Relaxed surfaces of LaTaON2 (Imma)

Miller indices refer to the conventional cell with roughly a = 5.7 Å, b = 8.0 Å, c = 5.8 Å. A slab's termination, or an adsorbate's site, needn't be the most stable one. Unless it was free, the lattice is the bulk crystal's, which may come from another functional.

A (121) slab (8 La, 16 N, 8 O and 8 Ta atoms), relaxed in r2SCAN+rVV10 with the first 16 atoms held:
40
Lattice="5.6729 0 0 0.025 8.1364 0 0 0 26.5211" pbc="T T F"
N 3.018 6.093 11.592
Ta 2.768 4.06 11.843
La 5.576 6.046 11.81
Ta 2.781 8.128 11.843
La 5.632 2.073 11.876
N 2.518 2.026 12.094
N 4.471 4.063 13.01
O 1.165 7.801 13.031
O 1.628 4.395 13.491
N 3.995 8.133 13.511
N 0.25 2.033 14.427
La 2.808 1.986 14.645
Ta 0 0 14.678
Ta 0.013 4.068 14.678
La 2.889 6.15 14.711
N 5.448 6.103 14.929
O 1.687 4.124 8.057
N 3.727 8.127 8.073
La 2.645 1.948 8.939
N 5.616 2.031 8.861
Ta 5.306 0.034 9.032
La 2.724 6.146 9.046
Ta 0.111 4.056 9.094
N 5.425 6.059 9.115
N 1.636 0.008 10.14
O 3.822 3.825 10.115
O 4.491 0.2 10.777
N 0.975 4.056 10.778
N 1.793 0.004 15.743
O 3.95 3.86 15.744
O 4.618 0.235 16.406
N 1.132 4.052 16.381
Ta 2.657 0.004 17.427
N 3.041 6.137 17.406
Ta 3.135 4.025 17.489
La 0.069 6.05 17.475
La 0.123 2.112 17.582
N 2.825 2.029 17.66
N 4.739 4.069 18.448
O 1.106 8.072 18.464

A (101) slab (6 La, 12 N, 6 O and 6 Ta atoms), relaxed in r2SCAN+rVV10 with the first 10 atoms held:
30
Lattice="5.6729 0 0 -0.162 5.6706 0 0 0 26.1879" pbc="T T F"
O 4.358 4.034 11.888
Ta 5.66 0.012 12.218
N 3.958 1.179 12.218
Ta 2.743 2.847 12.218
N 1.528 4.516 12.218
O 1.128 1.661 12.548
La 2.69 5.656 14.205
La 5.539 2.887 14.3
N 2.981 3.104 14.252
N 5.248 5.438 14.252
O 1.568 1.233 7.935
N 4.364 1.5 8.174
N 1.219 4.101 8.174
Ta 0.015 0.076 8.293
Ta 2.68 2.819 8.293
O 4.089 4.296 8.521
La 5.576 2.851 10.013
La 2.831 0.005 10.073
N 0.239 0.255 10.176
N 2.507 2.589 10.176
O 1.686 1.119 16.038
Ta 5.583 0.077 16.342
N 4.519 1.743 16.33
Ta 2.676 2.923 16.342
N 0.981 3.939 16.33
O 3.793 4.584 16.589
La 2.617 0.213 18.228
La -0.062 2.817 18.217
N 0.258 0.239 18.327
N 2.524 2.571 18.327

A (112) slab (10 La, 20 N, 10 O and 10 Ta atoms), relaxed in r2SCAN+rVV10 with the first 17 atoms held:
50
Lattice="5.6729 0 0 -2.606 9.4177 0 0 0 27.722" pbc="T T F"
Ta 0 0 12.049
N 1.703 1.052 12.553
La 3.026 5.997 12.719
N -0.088 6.214 12.77
O 4.533 1.344 13.059
Ta 2.917 2.557 13.274
O 1.302 3.77 13.489
N 3.317 8.318 13.778
La 0.202 8.535 13.829
N 4.132 4.062 13.995
Ta 0.162 5.114 14.499
N 1.865 6.166 15.003
La 0.121 1.693 15.169
N 2.68 1.91 15.22
O -0.978 6.459 15.509
Ta 3.079 7.671 15.724
O 1.464 8.884 15.939
O 0.327 0.379 7.575
La 0.207 5.433 7.892
N 2.638 5.645 7.964
O 4.038 2.984 8.356
Ta -0.063 1.926 8.549
N 0.435 7.505 8.873
La 2.878 7.859 8.875
N 1.266 3.224 8.96
Ta 2.971 4.435 9.422
N -1.009 5.334 10.045
La 2.761 1.034 10.335
N -0.283 1.133 10.254
O 1.744 5.589 10.614
Ta 0.183 6.948 10.77
O -1.481 8.107 10.986
N 3.172 3.17 11.282
La 0.007 3.582 11.46
N 1.375 8.409 11.481
N 0.445 3.998 16.228
La 3.033 4.134 16.273
N -1.369 9.097 16.438
Ta 2.928 0.782 17.204
N 4.575 1.967 17.501
La 0.217 6.857 17.647
N 2.761 6.907 17.616
O 1.661 2.087 18.041
Ta 0.225 3.417 18.034
O 4.32 4.658 18.386
N 0.622 8.964 18.596
La 3.086 9.068 18.928
N 1.22 4.877 18.996
Ta 2.94 5.787 19.179
N 3.323 7.235 20.254

A (130) slab (20 La, 40 N, 20 O and 20 Ta atoms), relaxed in r2SCAN+rVV10:
100
Lattice="5.7656 0 0 0 18.9513 0 0 0 27.6169" pbc="T T F"
O 0.392 16.147 7.969
N 2.21 2.445 8.07
N 5.038 11.844 8.093
La 2.679 16.407 8.179
N 4.294 18.385 8.327
N 1.754 9.268 8.532
Ta 2.905 0.832 8.704
Ta 0.023 10.233 8.703
O 2.439 13.96 8.965
La 2.879 4.428 9.055
La 5.718 13.88 9.055
O 5.284 4.165 9.15
N 1.453 18.703 9.249
Ta 5.581 17.332 9.423
N 4.368 9.252 9.483
Ta 2.696 7.998 9.651
N 1.477 6.422 9.767
La 3.026 11.373 9.957
N 4.231 16.002 9.999
La 0.204 2.007 10.146
O 3.515 1.496 10.407
N 4.231 6.613 10.411
O 0.581 11.048 10.376
N 1.442 16.166 10.506
Ta 5.73 5.367 10.582
Ta 2.764 14.611 10.808
N 4.349 13.291 11.024
N 1.576 3.789 11.079
O 5.282 18.223 11.345
O 2.289 8.669 11.388
La 5.579 8.615 11.627
La 2.779 18.068 11.578
N 4.408 3.969 11.721
N 1.372 13.487 11.652
Ta 2.986 2.677 12.031
Ta 5.661 12.018 12.07
N 4.129 10.704 12.172
N 1.378 1.192 12.33
O 0.405 6.142 12.512
La 5.729 15.563 12.453
La 2.884 6.023 12.558
O 3.264 15.409 12.662
Ta 5.734 0.091 13.135
N 4.265 1.439 13.104
N 1.26 10.954 13.072
Ta 2.772 9.528 13.237
N 1.331 17.476 13.542
N 4.193 8.125 13.581
O 2.432 3.433 13.808
La 5.753 3.433 13.808
La 2.701 12.909 13.808
O 5.165 12.909 13.808
N 4.193 17.693 14.036
N 1.331 8.342 14.075
Ta 2.772 16.29 14.38
N 4.265 5.428 14.513
Ta 5.734 6.776 14.482
N 1.26 14.865 14.545
O 3.264 10.41 14.955
O 0.405 0.725 15.105
La 2.884 0.844 15.059
La 5.729 10.256 15.164
N 1.378 5.675 15.287
N 4.129 15.114 15.445
Ta 5.661 13.8 15.547
Ta 2.986 4.19 15.586
N 4.408 2.898 15.896
La 2.779 7.75 16.039
N 1.372 12.331 15.964
La 5.579 17.203 15.99
O 2.289 17.15 16.229
O 5.282 7.596 16.272
N 1.576 3.078 16.538
N 4.349 12.527 16.593
Ta 2.764 11.207 16.809
Ta 5.73 1.5 17.035
N 1.442 9.652 17.111
N 4.231 0.254 17.206
O 3.515 5.371 17.21
O 0.581 14.771 17.24
La 0.204 4.86 17.471
N 4.231 9.817 17.618
La 3.026 14.445 17.66
N 1.477 0.445 17.85
Ta 2.696 17.82 17.966
N 4.368 16.566 18.134
Ta 5.581 8.487 18.194
N 1.453 7.115 18.368
O 5.284 2.702 18.467
La 2.879 2.439 18.562
La 5.718 11.939 18.562
O 2.439 11.858 18.652
Ta 2.905 6.035 18.913
Ta 0.023 15.585 18.914
N 1.754 16.551 19.085
N 4.294 7.434 19.29
La 2.679 9.411 19.438
N 2.21 4.422 19.546
N 5.038 13.975 19.524
O 0.392 9.672 19.648
